Relaxed structures: I4/mmm MoSi2(001) on I4/mmm Mn2Au(001)

1 cell of MoSi2(001) on 1 of Mn2Au(001), with [010] along [010]; the film is strained by +3.4% and +3.4% in the plane and −0.5% along its normal. The learned potential PET-MAD placed the film on the substrate, for up to three pairs of terminations. DFT then relaxed up to 6 Å on each side of the interface, with the rest of the substrate held and the rest of the film rigid, and the same atoms of each slab alone.

The interface (3 Au, 6 Mn, 3 Mo and 6 Si atoms), relaxed in r2SCAN+rVV10:
18
Lattice="3.3062 0 0 0 3.3062 0 0 0 35.84" pbc="T T F"
Au 1.653 1.653 6.608
Mn 0 0 8.034
Mn 1.653 1.653 9.409
Au 0 0 10.835
Mn 1.653 1.653 12.261
Mn 0 0 13.623
Au 1.653 1.653 15.035
Mn 0 0 16.484
Mn 1.654 1.653 17.752
Si 0.004 0.001 19.14
Mo 1.659 1.655 20.414
Si 0.005 0.002 21.683
Si 1.659 1.656 23.007
Mo 0.005 0.003 24.281
Si 1.659 1.656 25.545
Si 0.01 0.004 26.823
Mo 1.663 1.656 28.092
Si 0.013 0.001 29.278

The strained slab of I4/mmm MoSi2(001) alone (3 Mo and 6 Si atoms), relaxed in r2SCAN+rVV10:
9
Lattice="3.3062 0 0 0 3.3062 0 0 0 23.04" pbc="T T F"
Si 0.004 0.003 6.535
Mo 1.657 1.656 7.679
Si 0.004 0.003 8.967
Si 1.657 1.656 10.236
Mo 0.004 0.003 11.525
Si 1.658 1.656 12.789
Si 0.008 0.004 14.068
Mo 1.662 1.655 15.337
Si 0.011 0.001 16.522
